Relaxed surfaces of CeK2O3 (C2/m)

Miller indices refer to the conventional cell with roughly a = 6.2 Å, b = 10.8 Å, c = 6.5 Å, beta = 108.9°. A slab's termination, or an adsorbate's site, needn't be the most stable one. Unless it was free, the lattice is the bulk crystal's, which may come from another functional.

A (10-1) slab (8 Ce, 16 K and 24 O atoms), relaxed in r2SCAN:
48
Lattice="7.4566 0 0 0 10.8143 0 0 0 24.0818" pbc="T T F"
O 5.862 3.2 8.019
K 3.704 5.407 7.987
K 7.42 5.407 7.952
O 5.862 7.614 8.019
O 1.295 0 8.055
K 3.679 1.683 8.072
K 3.679 9.132 8.072
O 5.957 0 8.253
Ce 7.356 1.799 8.274
Ce 7.356 9.016 8.274
O 1.636 3.305 8.496
O 1.636 7.51 8.496
O 0.06 2.037 10.456
O 0.06 8.778 10.456
O 3.174 5.407 10.583
Ce 1.761 3.603 10.715
O 0.365 5.407 10.743
Ce 1.761 7.212 10.715
K 1.751 0 10.766
K 5.386 0 10.791
K 5.472 3.729 10.754
K 5.472 7.085 10.754
O 3.412 2.072 11.085
O 3.412 8.743 11.085
O 1.798 3.335 12.997
O 1.798 7.479 12.997
O 4.844 0 13.338
K 7.194 1.678 13.328
K 3.458 5.407 13.316
K 7.28 5.407 13.29
K 7.194 9.136 13.328
Ce 3.448 1.804 13.366
Ce 3.448 9.01 13.366
O 2.036 0 13.498
O 5.149 3.37 13.626
O 5.149 7.444 13.626
O 3.573 2.102 15.586
O 3.573 8.712 15.586
Ce 5.31 3.609 15.808
O 6.709 5.407 15.829
Ce 5.31 7.206 15.808
K 1.53 3.725 16.01
O 3.915 5.407 16.026
K 1.53 7.09 16.01
K 1.505 0 16.095
K 5.246 0 16.13
O 6.804 2.207 16.063
O 6.804 8.607 16.063

A (131) slab (8 Ce, 16 K and 24 O atoms), relaxed in r2SCAN:
48
Lattice="8.2922 0 0 3.6344 9.7934 0 0 0 23.9936" pbc="T T F"
K 6.707 0.218 7.928
K 1.717 1.907 8.015
O 7.157 2.877 7.996
O 3.158 4.526 8.005
K 7.03 8.359 7.97
O 4.395 8.663 7.977
K 8.496 5.141 8.052
O 5.677 5.729 8.241
Ce 3.648 6.757 8.233
Ce 5.193 3.514 8.252
O 4.268 1.411 8.463
O 9.745 7.407 8.471
O 5.162 3.218 10.431
O 3.407 6.897 10.422
O 7.461 8.633 10.588
O 6.352 0.054 10.739
Ce 4.312 1.067 10.684
K 7.765 2.658 10.652
K 2.728 4.322 10.694
Ce 9.498 7.617 10.697
K 4.572 9.249 10.716
K 6.104 6.07 10.828
O 2.16 1.743 11.009
O 8.655 5.517 11.026
O 4.137 1.297 12.985
O 9.569 7.316 12.967
K 3.828 6.763 13.165
K 6.824 0.382 13.342
Ce 1.985 1.973 13.31
O 8.238 2.985 13.255
K 5.359 3.584 13.277
Ce 8.726 5.216 13.296
K 7.203 8.511 13.3
O 2.471 4.2 13.406
O 6.525 5.936 13.571
O 4.769 9.615 13.563
O 2.029 1.629 15.531
O 8.479 5.426 15.523
Ce 4.738 9.319 15.741
Ce 6.283 6.076 15.761
O 4.255 7.104 15.752
K 9.728 7.692 15.941
O 7.433 0.162 15.997
K 4.58 1.133 15.978
O 5.536 4.17 16.016
K 2.901 4.474 16.024
O 6.774 8.308 15.989
K 7.882 2.822 16.066
